Relaxed structures from a DFT study of these cases:
- Al (Fm-3m)
- pseudomorphic Al on Rh(110)

They can include metastable forms and reference structures, such as a clean host or a free molecule. Learned potentials proposed many of the starting structures, and made any amorphous part.

Whole layers (AlRh11, net moment 1.2 μB), relaxed in r2SCAN+rVV10 with the first 3 atoms held:
12
Lattice="2.6787 0 0 0 3.7882 0 0 0 35.4" pbc="T T F"
Rh 0 0 2
Rh 1.339 1.894 3.339
Rh 0 0 4.679
Rh 1.339 1.894 6.032
Rh 0 0 7.337
Rh 1.339 1.894 8.691
Rh 0 0 10.024
Rh 1.339 1.894 11.336
Rh 0 0 12.715
Rh 1.339 1.894 14.021
Rh 0 0 15.536
Al 1.339 1.894 16.513

Whole layers (AlRh11), relaxed in PBEsol with the first 3 atoms held:
12
Lattice="2.673 0 0 0 3.7802 0 0 0 35.3253" pbc="T T F"
Rh 0 0 1.996
Rh 1.337 1.89 3.332
Rh 0 0 4.669
Rh 1.337 1.89 6.016
Rh 0 0 7.32
Rh 1.337 1.89 8.669
Rh 0 0 10
Rh 1.337 1.89 11.312
Rh 0 0 12.686
Rh 1.337 1.89 13.987
Rh 0 0 15.483
Al 1.337 1.89 16.483

Whole layers (AlRh11), relaxed in rev-vdW-DF2 with the first 3 atoms held:
12
Lattice="2.6953 0 0 0 3.8117 0 0 0 35.6195" pbc="T T F"
Rh 0 0 2.012
Rh 1.348 1.906 3.36
Rh 0 0 4.708
Rh 1.348 1.906 6.067
Rh 0 0 7.382
Rh 1.348 1.906 8.741
Rh 0 0 10.084
Rh 1.348 1.906 11.405
Rh 0 0 12.792
Rh 1.348 1.906 14.104
Rh 0 0 15.627
Al 1.348 1.906 16.613

Whole layers (AlRh11), relaxed in RPBE with the first 3 atoms held:
12
Lattice="2.725 0 0 0 3.8538 0 0 0 36.0131" pbc="T T F"
Rh 0 0 2.035
Rh 1.363 1.927 3.397
Rh 0 0 4.76
Rh 1.363 1.927 6.136
Rh 0 0 7.463
Rh 1.363 1.927 8.837
Rh 0 0 10.195
Rh 1.363 1.927 11.53
Rh 0 0 12.932
Rh 1.363 1.927 14.258
Rh 0 0 15.82
Al 1.363 1.927 16.784

Whole layers (Al2Rh11), relaxed in PBEsol with the first 3 atoms held:
13
Lattice="2.673 0 0 0 3.7802 0 0 0 35.3253" pbc="T T F"
Rh 0 0 1.996
Rh 1.337 1.89 3.332
Rh 0 0 4.669
Rh 1.336 1.89 6.014
Rh 2.672 0 7.321
Rh 1.335 1.89 8.669
Rh 2.671 0 9.993
Rh 1.333 1.89 11.319
Rh 2.669 0 12.689
Rh 1.331 1.89 13.982
Rh 2.668 0 15.487
Al 1.331 1.89 16.523
Al 2.667 0 18.158

Whole layers (Al2Rh11), relaxed in rev-vdW-DF2 with the first 3 atoms held:
13
Lattice="2.6953 0 0 0 3.8117 0 0 0 35.6195" pbc="T T F"
Rh 0 0 2.012
Rh 1.348 1.906 3.36
Rh 0 0 4.708
Rh 1.347 1.906 6.065
Rh 2.695 0 7.382
Rh 1.347 1.906 8.742
Rh 2.694 0 10.077
Rh 1.346 1.906 11.413
Rh 2.693 0 12.796
Rh 1.346 1.906 14.099
Rh 2.693 0 15.633
Al 1.345 1.906 16.648
Al 2.693 0 18.315

Whole layers (Al2Rh11), relaxed in RPBE with the first 3 atoms held:
13
Lattice="2.725 0 0 0 3.8538 0 0 0 36.0131" pbc="T T F"
Rh 0 0 2.035
Rh 1.363 1.927 3.397
Rh 0 0 4.76
Rh 1.363 1.927 6.134
Rh 0 0 7.463
Rh 1.363 1.927 8.838
Rh 0 0 10.188
Rh 1.362 1.927 11.539
Rh 2.723 0 12.936
Rh 1.361 1.927 14.255
Rh 2.723 0 15.81
Al 1.36 1.927 16.832
Al 2.723 0 18.494

Whole layers (Al2Rh11, net moment 1.2 μB), relaxed in r2SCAN+rVV10 with the first 3 atoms held:
13
Lattice="2.6787 0 0 0 3.7882 0 0 0 35.4" pbc="T T F"
Rh 0 0 2
Rh 1.339 1.894 3.339
Rh 0 0 4.679
Rh 1.339 1.894 6.03
Rh 0 0 7.338
Rh 1.34 1.894 8.692
Rh 0.001 0 10.017
Rh 1.341 1.894 11.345
Rh 0.002 0 12.72
Rh 1.341 1.894 14.018
Rh 0.002 0 15.531
Al 1.343 1.894 16.563
Al 0.005 0 18.184

Whole layers (Al2Rh11, net moment 1.2 μB), relaxed in r2SCAN+rVV10 with the first 3 atoms held:
13
Lattice="2.6787 0 0 0 3.7882 0 0 0 35.4" pbc="T T F"
Rh 0 0 2
Rh 1.339 1.894 3.339
Rh 0 0 4.679
Rh 1.339 1.894 6.03
Rh 0 0 7.339
Rh 1.339 1.894 8.688
Rh 0 0 10.02
Rh 1.339 1.894 11.337
Rh 0 0 12.719
Rh 1.339 1.894 14.005
Rh 0 0 15.584
Al 1.339 1.894 16.488
Al 1.339 0 18.31

Whole layers (Al2Rh11, net moment 1.3 μB), relaxed in r2SCAN+rVV10 with the first 3 atoms held:
13
Lattice="2.6787 0 0 0 3.7882 0 0 0 35.4" pbc="T T F"
Rh 0 0 2
Rh 1.339 1.894 3.339
Rh 0 0 4.679
Rh 1.339 1.894 6.029
Rh 0 0 7.342
Rh 1.339 1.894 8.692
Rh 0 0 10.019
Rh 1.339 1.894 11.355
Rh 0 0 12.699
Rh 1.339 1.894 14.05
Rh 0 0 15.369
Al 0 1.894 16.736
Al 1.339 0 18.044

Whole layers (Al2Rh11, net moment 1.2 μB), relaxed in r2SCAN+rVV10 with the first 3 atoms held:
13
Lattice="2.6787 0 0 0 3.7882 0 0 0 35.4" pbc="T T F"
Rh 0 0 2
Rh 1.339 1.894 3.339
Rh 0 0 4.679
Rh 1.339 1.894 6.032
Rh 0 0 7.337
Rh 1.339 1.894 8.695
Rh 0 0 10.02
Rh 1.339 1.894 11.356
Rh 0 0 12.704
Rh 1.339 1.894 14.057
Rh 0 0 15.356
Al 0 1.894 16.683
Al 0 0 18.529

Whole layers (Al3Rh11), relaxed in PBEsol with the first 3 atoms held:
14
Lattice="2.673 0 0 0 3.7802 0 0 0 35.3253" pbc="T T F"
Rh 0 0 1.996
Rh 1.337 1.89 3.332
Rh 0 0 4.669
Rh 1.336 1.89 6.014
Rh 2.671 0 7.321
Rh 1.334 1.89 8.669
Rh 2.67 0 9.993
Rh 1.333 1.89 11.322
Rh 2.669 0 12.691
Rh 1.333 1.89 13.975
Rh 2.669 0 15.516
Al 1.333 1.89 16.505
Al 2.669 0 18.062
Al 1.332 1.89 19.529

Whole layers (Al3Rh11), relaxed in rev-vdW-DF2 with the first 3 atoms held:
14
Lattice="2.6953 0 0 0 3.8117 0 0 0 35.6195" pbc="T T F"
Rh 0 0 2.012
Rh 1.348 1.906 3.36
Rh 0 0 4.708
Rh 1.348 1.906 6.065
Rh 0 0 7.382
Rh 1.348 1.906 8.741
Rh 0 0 10.075
Rh 1.348 1.906 11.414
Rh 0.001 0 12.796
Rh 1.35 1.906 14.09
Rh 0.002 0 15.658
Al 1.35 1.906 16.629
Al 0.002 0 18.207
Al 1.35 1.906 19.683

Whole layers (Al3Rh11), relaxed in RPBE with the first 3 atoms held:
14
Lattice="2.725 0 0 0 3.8538 0 0 0 36.0131" pbc="T T F"
Rh 0 0 2.035
Rh 1.363 1.927 3.397
Rh 0 0 4.76
Rh 1.362 1.927 6.133
Rh 2.724 0 7.463
Rh 1.361 1.927 8.837
Rh 2.724 0 10.186
Rh 1.361 1.927 11.541
Rh 2.724 0 12.937
Rh 1.362 1.927 14.246
Rh 2.724 0 15.837
Al 1.362 1.927 16.817
Al 2.724 0 18.401
Al 1.362 1.927 19.868

Whole layers (Al3Rh11, net moment 1.1 μB), relaxed in r2SCAN+rVV10 with the first 3 atoms held:
14
Lattice="2.6787 0 0 0 3.7882 0 0 0 35.4" pbc="T T F"
Rh 0 0 2
Rh 1.339 1.894 3.339
Rh 0 0 4.679
Rh 1.339 1.894 6.031
Rh 0 0 7.338
Rh 1.339 1.894 8.687
Rh 0 0 10.019
Rh 1.339 1.894 11.337
Rh 0 0 12.722
Rh 1.339 1.894 14
Rh 0 0 15.702
Al 1.339 1.894 16.434
Al 1.339 0 18.121
Al 1.339 1.894 19.989

Whole layers (Al3Rh11, net moment 1.2 μB), relaxed in r2SCAN+rVV10 with the first 3 atoms held:
14
Lattice="2.6787 0 0 0 3.7882 0 0 0 35.4" pbc="T T F"
Rh 0 0 2
Rh 1.339 1.894 3.339
Rh 0 0 4.679
Rh 1.34 1.894 6.029
Rh 0 0 7.338
Rh 1.34 1.894 8.69
Rh 0.001 0 10.014
Rh 1.341 1.894 11.345
Rh 0.003 0 12.719
Rh 1.342 1.894 14.009
Rh 0.003 0 15.558
Al 1.343 1.894 16.543
Al 0.005 0 18.089
Al 1.346 1.894 19.542

Whole layers (Al3Rh11, net moment 1.2 μB), relaxed in r2SCAN+rVV10 with the first 3 atoms held:
14
Lattice="2.6787 0 0 0 3.7882 0 0 0 35.4" pbc="T T F"
Rh 0 0 2
Rh 1.339 1.894 3.339
Rh 0 0 4.679
Rh 1.339 1.894 6.029
Rh 0 0 7.338
Rh 1.339 1.894 8.692
Rh 0 0 10.016
Rh 1.339 1.894 11.352
Rh 0 0 12.711
Rh 1.339 1.894 14.024
Rh 0 0 15.397
Al 0 1.894 16.68
Al 1.339 0 17.772
Al 1.339 1.894 19.582

Whole layers (Al3Rh11, net moment 1.3 μB), relaxed in r2SCAN+rVV10 with the first 3 atoms held:
14
Lattice="2.6787 0 0 0 3.7882 0 0 0 35.4" pbc="T T F"
Rh 0 0 2
Rh 1.339 1.894 3.339
Rh 0 0 4.679
Rh 1.339 1.894 6.031
Rh 0 0 7.34
Rh 1.339 1.894 8.694
Rh 0 0 10.02
Rh 1.339 1.894 11.358
Rh 0 0 12.709
Rh 1.339 1.894 14.041
Rh 0 0 15.381
Al 0 1.894 16.63
Al 0 0 18.322
Al 1.339 1.894 19.654

Whole layers (Al3Rh11, net moment 1.3 μB), relaxed in r2SCAN+rVV10 with the first 3 atoms held:
14
Lattice="2.6787 0 0 0 3.7882 0 0 0 35.4" pbc="T T F"
Rh 0 0 2
Rh 1.339 1.894 3.339
Rh 0 0 4.679
Rh 1.339 1.894 6.03
Rh 0 0 7.338
Rh 1.339 1.894 8.694
Rh 0 0 10.02
Rh 1.339 1.894 11.354
Rh 0 0 12.707
Rh 1.339 1.894 14.047
Rh 0 0 15.377
Al 0 1.894 16.644
Al 0 0 18.346
Al 0 1.894 20.202

Whole layers (AlRh11, net moment 1.1 μB), relaxed in r2SCAN+rVV10 with the first 3 atoms held:
12
Lattice="2.6787 0 0 0 3.7882 0 0 0 35.4" pbc="T T F"
Rh 0 0 2
Rh 1.339 1.894 3.339
Rh 0 0 4.679
Rh 1.339 1.894 6.025
Rh 0 0 7.349
Rh 1.339 1.894 8.675
Rh 0 0 10.021
Rh 1.339 1.894 11.382
Rh 0 0 12.712
Rh 1.339 1.894 14.046
Al 0 0 15.457
Rh 1.339 1.894 16.604

Whole layers (AlRh11), relaxed in PBEsol with the first 3 atoms held:
12
Lattice="2.673 0 0 0 3.7802 0 0 0 35.3253" pbc="T T F"
Rh 0 0 1.996
Rh 1.337 1.89 3.332
Rh 0 0 4.669
Rh 1.337 1.89 6.009
Rh 0 0 7.33
Rh 1.337 1.89 8.655
Rh 0 0 9.997
Rh 1.337 1.89 11.355
Rh 0 0 12.682
Rh 1.337 1.89 14.009
Al 0 0 15.428
Rh 1.337 1.89 16.561

Whole layers (AlRh11), relaxed in rev-vdW-DF2 with the first 3 atoms held:
12
Lattice="2.6953 0 0 0 3.8117 0 0 0 35.6195" pbc="T T F"
Rh 0 0 2.012
Rh 1.348 1.906 3.36
Rh 0 0 4.708
Rh 1.348 1.906 6.06
Rh 0 0 7.391
Rh 1.348 1.906 8.728
Rh 0 0 10.081
Rh 1.348 1.906 11.45
Rh 0 0 12.79
Rh 1.348 1.906 14.126
Al 0 0 15.555
Rh 1.348 1.906 16.694

Whole layers (AlRh11), relaxed in RPBE with the first 3 atoms held:
12
Lattice="2.725 0 0 0 3.8538 0 0 0 36.0131" pbc="T T F"
Rh 0 0 2.035
Rh 1.363 1.927 3.397
Rh 0 0 4.76
Rh 1.363 1.927 6.128
Rh 0 0 7.473
Rh 1.363 1.927 8.822
Rh 0 0 10.192
Rh 1.363 1.927 11.577
Rh 0 0 12.929
Rh 1.363 1.927 14.285
Al 0 0 15.715
Rh 1.363 1.927 16.873
